Relaxed structures from a DFT study of these cases:
- HfCl4 adsorbed on a full inhibitor layer of bis(dimethylamino)dimethylsilane (bound by SiMe2(NMe2)2 + H* → SiC4H12N* + C2H7N; 1.7 per nm²) on amorphous HfO2 with 6.7 OH per nm²
- the reaction HfCl4 → HfCl3* + Cl* at a full inhibitor layer of bis(dimethylamino)dimethylsilane (bound by SiMe2(NMe2)2 + H* → SiC4H12N* + C2H7N; 1.7 per nm²) on amorphous HfO2 with 6.7 OH per nm²
- the reaction O-H* + HfCl4 → O-HfCl3* + HCl at a full inhibitor layer of bis(dimethylamino)dimethylsilane (bound by SiMe2(NMe2)2 + H* → SiC4H12N* + C2H7N; 1.7 per nm²) on amorphous HfO2 with 6.7 OH per nm²
- the reaction O-[C4H12NSi]* + HfCl4 → O-HfCl3* + [C4H12NSi]Cl at a full inhibitor layer of bis(dimethylamino)dimethylsilane (bound by SiMe2(NMe2)2 + H* → SiC4H12N* + C2H7N; 1.7 per nm²) on amorphous HfO2 with 6.7 OH per nm²
- HfCl4 adsorbed on a full inhibitor layer of bis(dimethylamino)dimethylsilane (bound by SiMe2(NMe2)2 + H* → SiC4H12N* + C2H7N; 1.7 per nm²), less one molecule per cell, on amorphous HfO2 with 6.7 OH per nm²
- the reaction HfCl4 → HfCl3* + Cl* at a full inhibitor layer of bis(dimethylamino)dimethylsilane (bound by SiMe2(NMe2)2 + H* → SiC4H12N* + C2H7N; 1.7 per nm²), less one molecule per cell, on amorphous HfO2 with 6.7 OH per nm²
- the reaction O-H* + HfCl4 → O-HfCl3* + HCl at a full inhibitor layer of bis(dimethylamino)dimethylsilane (bound by SiMe2(NMe2)2 + H* → SiC4H12N* + C2H7N; 1.7 per nm²), less one molecule per cell, on amorphous HfO2 with 6.7 OH per nm²
- the reaction O-[C4H12NSi]* + HfCl4 → O-HfCl3* + [C4H12NSi]Cl at a full inhibitor layer of bis(dimethylamino)dimethylsilane (bound by SiMe2(NMe2)2 + H* → SiC4H12N* + C2H7N; 1.7 per nm²), less one molecule per cell, on amorphous HfO2 with 6.7 OH per nm²

They can include metastable forms and reference structures, such as a clean host or a free molecule. Learned potentials proposed many of the starting structures, and made any amorphous part.

A slab (C4Cl3H24Hf29NO63Si), relaxed in r2SCAN+rVV10 with the first 49 atoms held:
125
Lattice="11.0452 0 0 -0.3012 10.8186 0 0 0 30" pbc="T T F"
H 3.936 6.808 6
O 4.147 7.473 6.655
H 0.503 1.544 7.021
H 2.618 3.776 7.005
O 1.034 0.885 7.479
O 1.971 3.436 7.627
H 6.892 8.544 7.691
O 1.544 9.102 7.87
O 9.528 8.735 8.066
Hf 3.057 7.979 8.209
H 4.377 10.627 8.22
O 2.018 6.307 8.3
O 4.565 9.685 8.312
O 6.901 8.257 8.61
Hf -0.088 9.996 8.559
O 10.165 4.413 8.75
Hf 2.333 1.742 8.914
O 4.261 1.958 8.916
Hf 1.026 4.792 8.981
H 6.879 6.044 8.958
O 9.872 0.572 9.287
O 6.962 5.309 9.578
O 7.571 2.533 9.751
Hf 8.725 8.243 9.782
O 1.72 0.124 9.932
Hf 5.617 9.168 10.042
O 1.548 3.061 10.13
Hf 8.717 4.309 10.109
O 3.958 7.954 10.117
Hf 5.618 2.347 10.356
O 9.403 6.454 10.389
O 10.53 9.066 10.431
O 5.564 0.263 10.567
Hf 8.797 1.012 10.78
O 7.66 9.826 10.836
O 0.983 5.385 10.872
O 5.046 4.194 10.951
O 6.887 7.56 10.973
O 9.74 2.813 11.216
Hf 6.206 5.764 11.69
O 1.466 8.172 11.661
Hf 0.733 10.249 11.7
Hf -0.152 6.857 11.828
Hf 0.517 3.438 11.92
O 7.726 4.499 11.956
O 4.279 2.079 12.061
O 6.846 1.814 12.203
Hf 3.387 7.977 12.179
O 5.192 9.052 12.168
O 9.952 0.158 12.265
O 0.97 1.473 12.332
O 4.167 6.113 12.325
O 2.798 10.187 12.516
Hf 5.196 0.324 12.623
O 10.325 5.064 12.624
Hf 7.355 8.698 12.739
Hf 4.021 3.997 12.775
O 9.389 8.088 12.783
O 2.08 3.872 13.16
O 6.722 6.884 13.467
O 6.705 10.464 13.49
O 5.771 4.25 13.604
Hf 7.461 3.113 13.651
O 0.446 9.866 13.74
Hf 10.775 1.054 13.992
O 0.389 6.937 13.987
O -0.083 3.148 14.232
O 2.999 8.109 14.225
O 8.849 1.72 14.279
O 4.46 0.187 14.482
Hf 10.233 5.162 14.606
Hf 10.076 8.587 14.703
Hf 2.315 10.148 14.667
O 8.286 4.691 14.811
O 7.935 8.756 14.814
H 5.779 4.875 14.905
O 1.572 1.219 15.017
O 3.235 5.19 14.982
O 6.541 1.847 15.119
Hf 7.886 0.137 15.166
Hf 1.866 3.294 15.163
O 3.882 2.823 15.263
Hf 2.02 6.722 15.376
Hf 7.398 6.685 15.378
O 9.615 10.503 15.388
O 9.441 6.847 15.623
O 0.777 5.047 15.805
O 5.875 5.306 15.83
O 1.182 8.769 16.021
Hf 4.873 1.278 16.155
O 3.006 10.65 16.66
O 6.19 10.665 16.701
Hf 4.234 4.596 16.833
O 6.603 7.676 16.912
H 6.104 9.745 17.02
O 3.048 6.449 17.149
O 2.374 3.58 17.225
H 6.023 7.222 17.537
O 5.073 2.764 17.571
H 7.61 4.414 17.564
H 1.703 4.091 17.691
Hf 1.698 9.609 17.812
H 8.237 2.801 17.894
H 3.169 6.901 17.996
H 5.764 2.947 18.333
C 7.944 3.748 18.363
Cl 0.709 0.623 18.511
O 5.04 5.361 18.494
H 8.83 4.181 18.844
Cl 0.308 7.84 18.755
Cl 3.55 8.932 19.188
N 6.85 3.519 19.311
H 7.747 6.643 19.315
H 7.535 1.605 19.848
Si 5.952 4.985 19.789
C 7.122 6.375 20.17
C 7.239 2.542 20.33
H 6.563 7.271 20.455
H 8.089 2.888 20.932
H 6.402 2.333 20.993
H 4.248 3.678 21.015
H 7.787 6.123 21.001
C 4.874 4.548 21.232
H 4.207 5.388 21.441
H 5.441 4.343 22.142

A slab (C4H25Hf28NO63Si), relaxed in r2SCAN+rVV10 with the first 49 atoms held:
122
Lattice="11.0452 0 0 -0.3012 10.8186 0 0 0 30" pbc="T T F"
H 3.936 6.808 6
O 4.147 7.473 6.655
H 0.503 1.544 7.021
H 2.618 3.776 7.005
O 1.034 0.885 7.479
O 1.971 3.436 7.627
H 6.892 8.544 7.691
O 1.544 9.102 7.87
O 9.528 8.735 8.066
Hf 3.057 7.979 8.209
H 4.377 10.627 8.22
O 2.018 6.307 8.3
O 4.565 9.685 8.312
O 6.901 8.257 8.61
Hf -0.088 9.996 8.559
O 10.165 4.413 8.75
Hf 2.333 1.742 8.914
O 4.261 1.958 8.916
Hf 1.026 4.792 8.981
H 6.879 6.044 8.958
O 9.872 0.572 9.287
O 6.962 5.309 9.578
O 7.571 2.533 9.751
Hf 8.725 8.243 9.782
O 1.72 0.124 9.932
Hf 5.617 9.168 10.042
O 1.548 3.061 10.13
Hf 8.717 4.309 10.109
O 3.958 7.954 10.117
Hf 5.618 2.347 10.356
O 9.403 6.454 10.389
O 10.53 9.066 10.431
O 5.564 0.263 10.567
Hf 8.797 1.012 10.78
O 7.66 9.826 10.836
O 0.983 5.385 10.872
O 5.046 4.194 10.951
O 6.887 7.56 10.973
O 9.74 2.813 11.216
Hf 6.206 5.764 11.69
O 1.466 8.172 11.661
Hf 0.733 10.249 11.7
Hf -0.152 6.857 11.828
Hf 0.517 3.438 11.92
O 7.726 4.499 11.956
O 4.279 2.079 12.061
O 6.846 1.814 12.203
Hf 3.387 7.977 12.179
O 5.192 9.052 12.168
O 9.96 0.164 12.262
O 0.985 1.48 12.341
O 4.174 6.114 12.333
O 2.794 10.179 12.549
Hf 5.154 0.299 12.636
O 10.296 5.039 12.596
Hf 7.387 8.698 12.742
Hf 4.03 3.994 12.781
O 9.41 8.093 12.796
O 2.085 3.897 13.154
O 6.739 6.89 13.464
O 6.695 10.46 13.484
Hf 7.487 3.13 13.605
O 5.786 4.262 13.603
O 0.453 9.906 13.731
O 0.396 6.87 13.92
Hf 10.791 1.063 13.99
O -0.07 3.155 14.222
O 3.019 8.111 14.245
O 8.865 1.729 14.263
O 4.442 0.135 14.53
Hf 10.231 5.155 14.581
O 8.287 4.704 14.81
Hf 10.164 8.6 14.756
O 7.942 8.765 14.838
Hf 2.257 10.088 14.759
H 5.794 4.899 14.899
O 3.207 5.208 15.022
Hf 7.911 0.135 15.138
O 1.568 1.227 15.072
O 6.569 1.874 15.083
Hf 1.863 3.324 15.146
O 3.896 2.856 15.203
Hf 7.434 6.704 15.37
Hf 1.932 6.802 15.376
O 9.627 10.522 15.396
O 9.471 6.842 15.623
O 0.749 5.044 15.825
O 5.874 5.339 15.824
O 0.998 8.621 15.865
Hf 4.925 1.359 16.078
O 3.115 10.708 16.708
O 6.251 10.731 16.714
Hf 4.203 4.667 16.791
O 6.691 7.628 16.987
H 6.148 9.811 17.018
O 2.374 3.574 17.229
O 2.96 6.45 17.182
H 2.501 10.799 17.441
O 5.054 2.824 17.549
H 1.697 4.153 17.599
H 7.599 4.67 17.597
H 6.093 7.119 17.552
H 8.264 3.056 17.805
H 3.145 6.947 17.981
H 5.751 3.008 18.264
C 7.96 3.961 18.344
O 5.017 5.459 18.485
H 8.844 4.383 18.839
N 6.888 3.65 19.291
H 7.575 6.818 19.51
H 7.651 1.75 19.753
Si 5.886 5.027 19.782
C 7.32 2.657 20.268
C 6.958 6.447 20.332
H 6.346 7.283 20.679
H 4.214 3.547 20.846
H 6.495 2.387 20.927
H 8.157 3.013 20.886
C 4.772 4.436 21.151
H 7.62 6.158 21.153
H 4.043 5.217 21.378
H 5.306 4.207 22.076

A slab (C4Cl4H25Hf29NO63Si), relaxed in r2SCAN+rVV10 with the first 49 atoms held:
127
Lattice="11.0452 0 0 -0.3012 10.8186 0 0 0 30" pbc="T T F"
H 3.936 6.808 6
O 4.147 7.473 6.655
H 0.503 1.544 7.021
H 2.618 3.776 7.005
O 1.034 0.885 7.479
O 1.971 3.436 7.627
H 6.892 8.544 7.691
O 1.544 9.102 7.87
O 9.528 8.735 8.066
Hf 3.057 7.979 8.209
H 4.377 10.627 8.22
O 2.018 6.307 8.3
O 4.565 9.685 8.312
O 6.901 8.257 8.61
Hf -0.088 9.996 8.559
O 10.165 4.413 8.75
Hf 2.333 1.742 8.914
O 4.261 1.958 8.916
Hf 1.026 4.792 8.981
H 6.879 6.044 8.958
O 9.872 0.572 9.287
O 6.962 5.309 9.578
O 7.571 2.533 9.751
Hf 8.725 8.243 9.782
O 1.72 0.124 9.932
Hf 5.617 9.168 10.042
O 1.548 3.061 10.13
Hf 8.717 4.309 10.109
O 3.958 7.954 10.117
Hf 5.618 2.347 10.356
O 9.403 6.454 10.389
O 10.53 9.066 10.431
O 5.564 0.263 10.567
Hf 8.797 1.012 10.78
O 7.66 9.826 10.836
O 0.983 5.385 10.872
O 5.046 4.194 10.951
O 6.887 7.56 10.973
O 9.74 2.813 11.216
Hf 6.206 5.764 11.69
O 1.466 8.172 11.661
Hf 0.733 10.249 11.7
Hf -0.152 6.857 11.828
Hf 0.517 3.438 11.92
O 7.726 4.499 11.956
O 4.279 2.079 12.061
O 6.846 1.814 12.203
Hf 3.387 7.977 12.179
O 5.192 9.052 12.168
O 10.011 0.181 12.215
O 1.059 1.509 12.434
O 4.178 6.132 12.359
O 2.779 10.141 12.506
O 10.308 5.055 12.622
Hf 5.292 0.341 12.65
Hf 4.013 3.928 12.824
O 9.391 8.105 12.781
Hf 7.366 8.748 12.773
O 2.036 4.052 13.187
O 6.753 6.932 13.501
Hf 7.466 3.151 13.624
O 5.778 4.312 13.604
O 6.708 10.476 13.583
O 0.437 9.905 13.698
Hf 10.742 1.078 13.969
O 0.359 6.931 13.983
O 8.817 1.667 14.182
O -0.073 3.143 14.237
O 2.974 8.1 14.269
O 4.382 0.173 14.449
Hf 10.189 5.153 14.604
Hf 2.324 10.026 14.556
Hf 10.088 8.576 14.723
O 3.761 2.754 14.798
O 8.256 4.695 14.806
O 8.004 8.841 14.866
O 6.448 1.902 14.966
H 5.739 4.907 14.969
Hf 1.835 3.361 15.164
O 3.191 5.259 15.183
Hf 7.929 0.221 15.367
O 1.336 1.106 15.377
Hf 7.373 6.736 15.402
Hf 1.906 6.763 15.441
O 9.79 10.559 15.477
O 9.419 6.833 15.607
O 0.735 5.055 15.824
O 5.831 5.379 15.872
O 0.968 8.835 15.904
Hf 4.831 1.463 15.962
O 5.877 10.657 16.501
H 5.809 9.705 16.722
O 2.834 10.801 16.659
O 6.43 7.837 16.788
Hf 4.201 4.909 17.009
O 2.608 3.516 17.137
Hf 0.483 10.544 17.086
Cl 8.467 1.696 17.275
O 2.852 6.658 17.261
O 5.168 3.024 17.389
H 3.12 10.198 17.371
H 5.908 7.404 17.478
H 8.724 4.439 17.698
H 6.05 3.152 17.802
H 2.155 3.051 17.864
H 7.769 5.94 17.892
H 2.751 7.24 18.029
Cl 9.674 9.259 17.999
C 8.265 5.118 18.423
Cl 0.666 1.654 18.535
O 5.001 5.724 18.592
Cl 1.793 9.33 18.868
H 9.063 5.585 19.018
N 7.293 4.406 19.249
H 8.651 2.847 19.628
H 7.098 7.604 19.774
Si 5.987 5.386 19.87
C 7.975 3.502 20.178
C 6.589 7.013 20.54
H 7.25 2.874 20.694
H 4.732 3.432 20.723
H 8.567 4.046 20.93
H 5.753 7.61 20.915
C 5.035 4.403 21.124
H 4.129 4.947 21.402
H 7.292 6.873 21.365
H 5.606 4.226 22.038

A slab (C4Cl4H25Hf29NO63Si), relaxed in r2SCAN+rVV10 with the first 49 atoms held:
127
Lattice="11.0452 0 0 -0.3012 10.8186 0 0 0 30" pbc="T T F"
H 3.936 6.808 6
O 4.147 7.473 6.655
H 0.503 1.544 7.021
H 2.618 3.776 7.005
O 1.034 0.885 7.479
O 1.971 3.436 7.627
H 6.892 8.544 7.691
O 1.544 9.102 7.87
O 9.528 8.735 8.066
Hf 3.057 7.979 8.209
H 4.377 10.627 8.22
O 2.018 6.307 8.3
O 4.565 9.685 8.312
O 6.901 8.257 8.61
Hf -0.088 9.996 8.559
O 10.165 4.413 8.75
Hf 2.333 1.742 8.914
O 4.261 1.958 8.916
Hf 1.026 4.792 8.981
H 6.879 6.044 8.958
O 9.872 0.572 9.287
O 6.962 5.309 9.578
O 7.571 2.533 9.751
Hf 8.725 8.243 9.782
O 1.72 0.124 9.932
Hf 5.617 9.168 10.042
O 1.548 3.061 10.13
Hf 8.717 4.309 10.109
O 3.958 7.954 10.117
Hf 5.618 2.347 10.356
O 9.403 6.454 10.389
O 10.53 9.066 10.431
O 5.564 0.263 10.567
Hf 8.797 1.012 10.78
O 7.66 9.826 10.836
O 0.983 5.385 10.872
O 5.046 4.194 10.951
O 6.887 7.56 10.973
O 9.74 2.813 11.216
Hf 6.206 5.764 11.69
O 1.466 8.172 11.661
Hf 0.733 10.249 11.7
Hf -0.152 6.857 11.828
Hf 0.517 3.438 11.92
O 7.726 4.499 11.956
O 4.279 2.079 12.061
O 6.846 1.814 12.203
Hf 3.387 7.977 12.179
O 5.192 9.052 12.168
O 10.003 0.184 12.22
O 1.056 1.509 12.432
O 4.176 6.131 12.357
O 2.763 10.137 12.501
O 10.307 5.054 12.625
Hf 5.304 0.345 12.65
Hf 4.011 3.929 12.823
O 9.395 8.095 12.78
Hf 7.368 8.74 12.779
O 2.032 4.064 13.183
O 6.737 6.945 13.519
Hf 7.455 3.156 13.629
O 5.772 4.315 13.617
O 6.716 10.475 13.586
O 0.422 9.9 13.694
Hf 10.733 1.081 13.964
O 0.366 6.924 13.988
O 8.811 1.68 14.201
O -0.07 3.142 14.238
O 2.971 8.085 14.267
O 4.386 0.112 14.439
Hf 2.311 10.007 14.548
Hf 10.193 5.151 14.608
O 3.739 2.715 14.745
Hf 10.09 8.576 14.723
O 8.26 4.692 14.824
O 6.417 1.872 14.931
O 8.021 8.855 14.855
H 5.734 4.914 15.009
Hf 1.839 3.356 15.154
O 3.194 5.23 15.198
Hf 7.92 0.228 15.373
O 1.344 1.095 15.36
Hf 1.918 6.743 15.44
Hf 7.389 6.741 15.437
O 9.79 10.582 15.488
O 9.435 6.832 15.616
O 0.739 5.044 15.835
Hf 4.79 1.434 15.924
O 5.832 5.386 15.908
O 0.96 8.833 15.903
O 5.872 10.645 16.503
O 2.822 10.794 16.655
H 5.819 9.711 16.782
O 6.645 7.776 16.931
Hf 4.211 4.894 17.048
O 2.657 3.46 17.121
Hf 0.481 10.564 17.064
Cl 8.354 1.798 17.291
O 5.212 2.986 17.305
O 2.883 6.667 17.257
H 3.111 10.19 17.364
H 6.166 2.993 17.503
H 2.177 3.03 17.853
H 6.707 7.533 17.893
H 2.767 7.25 18.023
Cl 9.646 9.317 17.985
H 7.451 5.095 18.199
H 8.811 6.234 18.361
Cl 0.611 1.693 18.477
O 4.84 5.465 18.775
C 8.003 5.726 18.903
Cl 1.759 9.354 18.872
N 7.114 6.72 19.505
H 8.47 5.062 19.642
H 8.732 7.974 19.994
H 4.589 8.415 19.965
Si 5.562 6.139 20.077
C 7.846 7.553 20.467
C 4.577 7.59 20.682
H 3.533 7.3 20.828
H 7.221 8.38 20.801
H 6.305 3.967 20.989
H 8.172 6.98 21.347
C 5.754 4.826 21.379
H 4.94 7.972 21.637
H 4.781 4.466 21.718
H 6.291 5.2 22.254

A slab (C4H25Hf28NO63Si), relaxed in r2SCAN+rVV10 with the first 49 atoms held:
122
Lattice="11.0452 0 0 -0.3012 10.8186 0 0 0 30" pbc="T T F"
H 3.936 6.808 6
O 4.147 7.473 6.655
H 0.503 1.544 7.021
H 2.618 3.776 7.005
O 1.034 0.885 7.479
O 1.971 3.436 7.627
H 6.892 8.544 7.691
O 1.544 9.102 7.87
O 9.528 8.735 8.066
Hf 3.057 7.979 8.209
H 4.377 10.627 8.22
O 2.018 6.307 8.3
O 4.565 9.685 8.312
O 6.901 8.257 8.61
Hf -0.088 9.996 8.559
O 10.165 4.413 8.75
Hf 2.333 1.742 8.914
O 4.261 1.958 8.916
Hf 1.026 4.792 8.981
H 6.879 6.044 8.958
O 9.872 0.572 9.287
O 6.962 5.309 9.578
O 7.571 2.533 9.751
Hf 8.725 8.243 9.782
O 1.72 0.124 9.932
Hf 5.617 9.168 10.042
O 1.548 3.061 10.13
Hf 8.717 4.309 10.109
O 3.958 7.954 10.117
Hf 5.618 2.347 10.356
O 9.403 6.454 10.389
O 10.53 9.066 10.431
O 5.564 0.263 10.567
Hf 8.797 1.012 10.78
O 7.66 9.826 10.836
O 0.983 5.385 10.872
O 5.046 4.194 10.951
O 6.887 7.56 10.973
O 9.74 2.813 11.216
Hf 6.206 5.764 11.69
O 1.466 8.172 11.661
Hf 0.733 10.249 11.7
Hf -0.152 6.857 11.828
Hf 0.517 3.438 11.92
O 7.726 4.499 11.956
O 4.279 2.079 12.061
O 6.846 1.814 12.203
Hf 3.387 7.977 12.179
O 5.192 9.052 12.168
O 9.969 0.174 12.26
O 0.998 1.49 12.351
O 4.182 6.119 12.353
O 2.787 10.183 12.548
Hf 5.159 0.296 12.625
O 10.291 5.044 12.598
Hf 7.383 8.704 12.739
Hf 4.05 3.957 12.824
O 9.408 8.099 12.777
O 2.084 3.978 13.154
O 6.739 6.9 13.478
O 6.697 10.473 13.474
Hf 7.494 3.151 13.593
O 5.809 4.302 13.632
O 0.448 9.912 13.732
O 0.376 6.892 13.922
Hf 10.792 1.072 13.995
O -0.061 3.164 14.208
O 2.997 8.106 14.24
O 8.866 1.74 14.261
O 4.464 0.051 14.527
Hf 10.226 5.165 14.583
Hf 10.14 8.609 14.737
O 8.286 4.707 14.828
O 7.958 8.788 14.801
Hf 2.244 10.073 14.759
O 3.887 2.794 14.945
H 5.801 4.855 15.029
Hf 7.913 0.143 15.129
O 1.554 1.239 15.095
O 6.563 1.897 15.052
Hf 1.864 3.339 15.122
O 3.211 5.222 15.136
Hf 7.417 6.705 15.382
Hf 1.902 6.82 15.381
O 9.628 10.534 15.4
O 9.456 6.855 15.622
O 0.76 5.058 15.798
O 5.882 5.308 15.945
O 0.991 8.636 15.873
Hf 4.895 1.382 15.956
O 3.095 10.744 16.695
O 6.224 10.765 16.679
Hf 4.148 4.813 16.913
O 6.724 7.765 16.914
H 6.117 9.833 16.951
O 2.421 3.542 17.195
O 2.978 6.607 17.195
H 2.485 10.77 17.436
O 4.936 2.823 17.521
H 2.664 2.769 17.712
H 6.646 7.382 17.817
H 2.995 7.113 18.009
H 5.491 2.891 18.301
H 8.667 6.009 18.286
H 7.33 4.849 18.364
O 4.794 5.299 18.74
C 7.903 5.574 18.946
H 4.544 8.427 19.215
N 7.026 6.622 19.448
H 8.497 8.116 19.443
H 8.433 5.043 19.75
Si 5.401 6.209 19.929
C 7.769 7.668 20.13
C 4.446 7.805 20.111
H 3.385 7.583 20.266
H 7.097 8.46 20.462
H 8.319 7.292 21.005
H 4.765 8.402 20.968
H 5.929 4.317 21.437
C 5.367 5.25 21.53
H 4.346 4.993 21.821
H 5.813 5.823 22.348

A slab (C4H25Hf28NO63Si), relaxed in r2SCAN+rVV10 with the first 49 atoms held:
122
Lattice="11.0452 0 0 -0.3012 10.8186 0 0 0 30" pbc="T T F"
H 3.936 6.808 6
O 4.147 7.473 6.655
H 0.503 1.544 7.021
H 2.618 3.776 7.005
O 1.034 0.885 7.479
O 1.971 3.436 7.627
H 6.892 8.544 7.691
O 1.544 9.102 7.87
O 9.528 8.735 8.066
Hf 3.057 7.979 8.209
H 4.377 10.627 8.22
O 2.018 6.307 8.3
O 4.565 9.685 8.312
O 6.901 8.257 8.61
Hf -0.088 9.996 8.559
O 10.165 4.413 8.75
Hf 2.333 1.742 8.914
O 4.261 1.958 8.916
Hf 1.026 4.792 8.981
H 6.879 6.044 8.958
O 9.872 0.572 9.287
O 6.962 5.309 9.578
O 7.571 2.533 9.751
Hf 8.725 8.243 9.782
O 1.72 0.124 9.932
Hf 5.617 9.168 10.042
O 1.548 3.061 10.13
Hf 8.717 4.309 10.109
O 3.958 7.954 10.117
Hf 5.618 2.347 10.356
O 9.403 6.454 10.389
O 10.53 9.066 10.431
O 5.564 0.263 10.567
Hf 8.797 1.012 10.78
O 7.66 9.826 10.836
O 0.983 5.385 10.872
O 5.046 4.194 10.951
O 6.887 7.56 10.973
O 9.74 2.813 11.216
Hf 6.206 5.764 11.69
O 1.466 8.172 11.661
Hf 0.733 10.249 11.7
Hf -0.152 6.857 11.828
Hf 0.517 3.438 11.92
O 7.726 4.499 11.956
O 4.279 2.079 12.061
O 6.846 1.814 12.203
Hf 3.387 7.977 12.179
O 5.192 9.052 12.168
O 9.959 0.164 12.263
O 0.984 1.479 12.341
O 4.174 6.114 12.334
O 2.795 10.178 12.549
Hf 5.153 0.299 12.636
O 10.296 5.039 12.596
Hf 7.387 8.699 12.741
Hf 4.03 3.996 12.779
O 9.41 8.092 12.795
O 2.085 3.893 13.154
O 6.738 6.889 13.464
O 6.695 10.46 13.484
Hf 7.485 3.129 13.605
O 5.785 4.26 13.604
O 0.453 9.905 13.731
O 0.396 6.869 13.92
Hf 10.791 1.062 13.99
O -0.07 3.156 14.223
O 3.019 8.11 14.244
O 8.864 1.729 14.262
O 4.441 0.137 14.53
Hf 10.23 5.154 14.581
O 8.285 4.703 14.81
Hf 10.164 8.599 14.755
O 7.943 8.765 14.836
Hf 2.257 10.088 14.76
H 5.794 4.898 14.902
O 3.207 5.204 15.021
Hf 7.912 0.134 15.137
O 1.569 1.226 15.073
O 6.568 1.873 15.085
Hf 1.864 3.324 15.147
O 3.896 2.856 15.216
Hf 7.432 6.704 15.368
Hf 1.933 6.801 15.375
O 9.628 10.522 15.396
O 9.469 6.841 15.623
O 0.75 5.045 15.824
O 5.875 5.337 15.827
O 0.998 8.619 15.864
Hf 4.927 1.354 16.081
O 3.116 10.701 16.708
O 6.252 10.724 16.712
Hf 4.202 4.661 16.793
O 6.681 7.638 16.977
H 6.15 9.803 17.013
O 2.367 3.578 17.232
O 2.963 6.447 17.18
H 2.503 10.79 17.444
H 6.086 7.126 17.542
O 5.046 2.815 17.559
H 1.691 4.161 17.596
H 7.554 4.536 17.554
H 8.209 2.934 17.856
H 3.147 6.945 17.979
H 5.718 2.989 18.296
C 7.923 3.875 18.34
O 5.021 5.453 18.483
H 8.822 4.317 18.79
N 6.866 3.632 19.324
H 7.635 6.788 19.423
Si 5.904 5.049 19.779
H 7.611 1.746 19.866
C 7.3 2.683 20.341
C 7.016 6.462 20.263
H 6.428 7.326 20.583
H 8.153 3.055 20.928
H 4.229 3.641 20.932
H 6.483 2.458 21.025
H 7.677 6.187 21.089
C 4.802 4.536 21.189
H 4.085 5.336 21.388
H 5.345 4.343 22.116

A slab (C4Cl4H25Hf29NO63Si), relaxed in r2SCAN+rVV10 with the first 49 atoms held:
127
Lattice="11.0452 0 0 -0.3012 10.8186 0 0 0 30" pbc="T T F"
H 3.936 6.808 6
O 4.147 7.473 6.655
H 0.503 1.544 7.021
H 2.618 3.776 7.005
O 1.034 0.885 7.479
O 1.971 3.436 7.627
H 6.892 8.544 7.691
O 1.544 9.102 7.87
O 9.528 8.735 8.066
Hf 3.057 7.979 8.209
H 4.377 10.627 8.22
O 2.018 6.307 8.3
O 4.565 9.685 8.312
O 6.901 8.257 8.61
Hf -0.088 9.996 8.559
O 10.165 4.413 8.75
Hf 2.333 1.742 8.914
O 4.261 1.958 8.916
Hf 1.026 4.792 8.981
H 6.879 6.044 8.958
O 9.872 0.572 9.287
O 6.962 5.309 9.578
O 7.571 2.533 9.751
Hf 8.725 8.243 9.782
O 1.72 0.124 9.932
Hf 5.617 9.168 10.042
O 1.548 3.061 10.13
Hf 8.717 4.309 10.109
O 3.958 7.954 10.117
Hf 5.618 2.347 10.356
O 9.403 6.454 10.389
O 10.53 9.066 10.431
O 5.564 0.263 10.567
Hf 8.797 1.012 10.78
O 7.66 9.826 10.836
O 0.983 5.385 10.872
O 5.046 4.194 10.951
O 6.887 7.56 10.973
O 9.74 2.813 11.216
Hf 6.206 5.764 11.69
O 1.466 8.172 11.661
Hf 0.733 10.249 11.7
Hf -0.152 6.857 11.828
Hf 0.517 3.438 11.92
O 7.726 4.499 11.956
O 4.279 2.079 12.061
O 6.846 1.814 12.203
Hf 3.387 7.977 12.179
O 5.192 9.052 12.168
O 9.955 0.171 12.254
O 0.991 1.489 12.333
O 4.184 6.111 12.348
O 2.796 10.175 12.529
Hf 5.137 0.288 12.638
O 10.3 5.049 12.583
Hf 4.039 3.974 12.75
Hf 7.385 8.709 12.735
O 9.399 8.087 12.771
O 2.111 3.967 13.204
O 6.734 6.884 13.468
O 6.68 10.468 13.478
Hf 7.462 3.122 13.618
O 5.755 4.262 13.641
O 0.43 9.913 13.713
Hf 10.77 1.068 13.977
O 0.385 6.897 13.957
O -0.079 3.153 14.175
O 2.921 8.094 14.229
O 8.844 1.739 14.258
O 4.406 0.116 14.528
Hf 10.219 5.169 14.563
Hf 10.135 8.612 14.744
O 8.274 4.706 14.774
O 7.942 8.778 14.8
Hf 2.211 10.076 14.777
H 5.879 4.824 15.019
Hf 7.9 0.138 15.134
O 1.538 1.225 15.06
O 6.539 1.864 15.104
O 3.89 2.825 15.232
Hf 1.83 3.297 15.165
Hf 7.408 6.691 15.348
O 3.201 5.327 15.355
O 9.609 10.539 15.381
Hf 1.858 6.871 15.51
O 9.427 6.846 15.618
O 0.734 5.014 15.762
O 0.915 8.696 15.866
O 5.976 5.232 15.955
Hf 4.917 1.245 16.11
H 4.357 7.832 16.52
O 6.443 7.796 16.747
O 3.077 10.683 16.706
O 6.218 10.655 16.674
Hf 4.279 4.402 16.761
O 3.474 7.736 16.927
H 6.148 9.705 16.914
O 2.316 3.486 17.219
H 2.651 10.464 17.544
H 1.731 4.135 17.639
O 5.011 2.615 17.677
H 6.289 7.507 17.658
Cl 1.139 6.439 18.236
O 4.157 5.422 18.409
H 4.884 2.74 18.676
Hf 3.436 7.167 18.852
H 2.045 2.681 19.31
Cl 5.565 7.918 19.725
H 6.868 3.503 19.823
H 6.01 1.225 19.9
Cl 2.39 9.107 19.955
H 5.834 4.862 20.283
C 1.983 2.614 20.397
N 4.911 2.967 20.353
H 4.385 0.908 20.507
C 6.089 3.83 20.518
C 5.258 1.554 20.623
H 1.938 1.556 20.671
H 1.055 3.085 20.729
Si 3.437 3.404 21.205
Cl 3.171 5.517 21.258
H 6.5 3.778 21.534
H 5.67 1.414 21.629
C 3.562 3.012 23.015
H 3.643 1.934 23.166
H 2.671 3.359 23.542
H 4.429 3.491 23.473
